Relaxed structures: Pbcn Rh2S3(100) on I4/mmm Ba2ZnN2(001)

1 cell of Rh2S3(100) on 2 of Ba2ZnN2(001), with [001] along [1-10]; the film is strained by −2.1% and −4.6% in the plane and +2.5% along its normal. The learned potential PET-MAD placed the film on the substrate, for up to three pairs of terminations. DFT then relaxed up to 6 Å on each side of the interface, with the rest of the substrate held and the rest of the film rigid, and the same atoms of each slab alone.

The interface (16 Ba, 16 N, 24 Rh, 36 S and 8 Zn atoms), relaxed in r2SCAN+rVV10:
100
Lattice="4.1458 4.1458 0 -4.1458 4.1458 0 0 0 64" pbc="T T F"
Ba -4.135 4.144 6.668
Ba 0.011 4.144 6.668
N -2.063 2.071 7.055
N -2.063 6.216 7.055
Zn -2.07 2.073 8.86
Zn -2.07 6.219 8.86
N -2.077 2.079 10.678
N 2.069 2.079 10.678
Ba -0.003 4.145 10.818
Ba 4.143 4.145 10.818
Ba -2.073 2.073 13.252
Ba 2.073 2.073 13.252
N 0 0 13.434
N 0 4.146 13.434
Zn 0 0 15.258
Zn 0 4.146 15.258
N 0 0 17.082
N 0 4.146 17.082
Ba -2.073 2.073 17.264
Ba 2.073 2.073 17.264
Ba 0 0 19.709
Ba 0 4.146 19.709
N -2.073 2.073 19.891
N 2.073 2.073 19.891
Zn -2.073 2.073 21.715
Zn 2.073 2.073 21.715
N -2.073 2.073 23.54
N 2.073 2.073 23.54
Ba 0 0 23.721
Ba 0 4.146 23.721
Ba -2.07 2.092 26.204
Ba 2.073 2.095 26.233
N -0.009 4.048 26.288
N -0.011 8.196 26.289
Zn 0.014 0.137 28.099
Zn 0.005 4.296 28.095
N 0.075 0.627 29.814
N 0.001 4.801 29.805
Ba -2.068 2.282 30.351
Ba 2.089 2.256 30.49
S -0.598 3.163 32.918
S 2.399 4.293 32.894
Rh 0.258 1.095 33.433
Rh 0.355 5.159 33.434
S -1.8 5.645 34.215
S 0.744 7.245 34.218
Rh -1.371 3.514 35.211
Rh 2.76 3.534 35.212
S -0.437 1.464 35.633
S 0.707 4.465 35.638
S -2.503 3.547 37.258
S -1.359 6.547 37.253
Rh 0.707 1.449 37.662
Rh 0.689 5.613 37.664
S 0.338 3.581 38.599
S 2.821 5.248 38.602
Rh -1.683 3.234 39.538
Rh 2.476 3.218 39.534
S -2.639 5.287 39.933
S 0.377 6.411 39.934
S -0.567 3.216 41.612
S 2.448 4.338 41.612
Rh 0.386 1.159 42.008
Rh 0.402 5.293 42.013
S -1.737 5.654 42.947
S 0.748 7.323 42.946
Rh -1.375 3.525 43.885
Rh 2.756 3.537 43.883
S -0.421 1.469 44.281
S 0.709 4.49 44.282
S -2.493 3.541 45.96
S -1.365 6.564 45.959
Rh 0.696 1.452 46.358
Rh 0.684 5.61 46.356
S 0.338 3.581 47.293
S 2.821 5.248 47.296
Rh -1.683 3.234 48.233
Rh 2.476 3.218 48.228
S -2.639 5.287 48.627
S 0.377 6.411 48.628
S -0.567 3.216 50.306
S 2.448 4.338 50.307
Rh 0.386 1.159 50.702
Rh 0.402 5.293 50.707
S -1.737 5.654 51.641
S 0.748 7.323 51.64
Rh -1.366 3.52 52.58
Rh 2.756 3.54 52.58
S -0.416 1.473 52.981
S 0.711 4.494 52.982
S -2.531 3.547 54.584
S -1.361 6.526 54.585
Rh 0.706 1.45 55.032
Rh 0.687 5.614 55.033
S 0.245 3.588 56.017
S 2.825 5.156 56.015
Rh 2.429 3.057 56.752
Rh -1.854 3.19 56.752
S -2.707 5.221 57.342
S 0.311 6.349 57.344

The strained slab of Pbcn Rh2S3(100) alone (24 Rh and 36 S atoms), relaxed in r2SCAN+rVV10:
60
Lattice="4.1458 4.1458 0 -4.1458 4.1458 0 0 0 38.4" pbc="T T F"
S -0.63 3.175 6.994
S 2.416 4.272 6.994
Rh 0.237 1.135 7.559
Rh 0.378 5.142 7.559
S -1.799 5.655 8.314
S 0.753 7.25 8.315
Rh -1.373 3.516 9.309
Rh 2.758 3.53 9.308
S -0.449 1.463 9.704
S 0.706 4.455 9.704
S -2.499 3.542 11.348
S -1.361 6.55 11.346
Rh 0.708 1.443 11.738
Rh 0.686 5.612 11.739
S 0.337 3.577 12.678
S 2.819 5.244 12.681
Rh -1.684 3.23 13.617
Rh 2.474 3.214 13.613
S -2.64 5.283 14.012
S 0.375 6.407 14.013
S -0.568 3.212 15.691
S 2.447 4.334 15.691
Rh 0.384 1.155 16.087
Rh 0.4 5.288 16.091
S -1.738 5.649 17.026
S 0.747 7.319 17.025
Rh -1.377 3.521 17.964
Rh 2.755 3.533 17.962
S -0.422 1.465 18.36
S 0.708 4.486 18.361
S -2.494 3.537 20.039
S -1.366 6.56 20.038
Rh 0.695 1.447 20.437
Rh 0.682 5.606 20.435
S 0.337 3.577 21.372
S 2.819 5.244 21.375
Rh -1.684 3.23 22.311
Rh 2.474 3.214 22.307
S -2.64 5.283 22.706
S 0.375 6.407 22.707
S -0.568 3.212 24.385
S 2.447 4.334 24.385
Rh 0.384 1.155 24.781
Rh 0.4 5.288 24.786
S -1.738 5.649 25.72
S 0.747 7.319 25.719
Rh -1.367 3.515 26.659
Rh 2.755 3.536 26.659
S -0.417 1.469 27.059
S 0.71 4.49 27.061
S -2.532 3.543 28.663
S -1.362 6.522 28.663
Rh 0.705 1.446 29.111
Rh 0.686 5.61 29.112
S 0.244 3.584 30.096
S 2.824 5.152 30.094
Rh 2.428 3.053 30.831
Rh -1.855 3.186 30.831
S -2.708 5.217 31.421
S 0.31 6.345 31.423
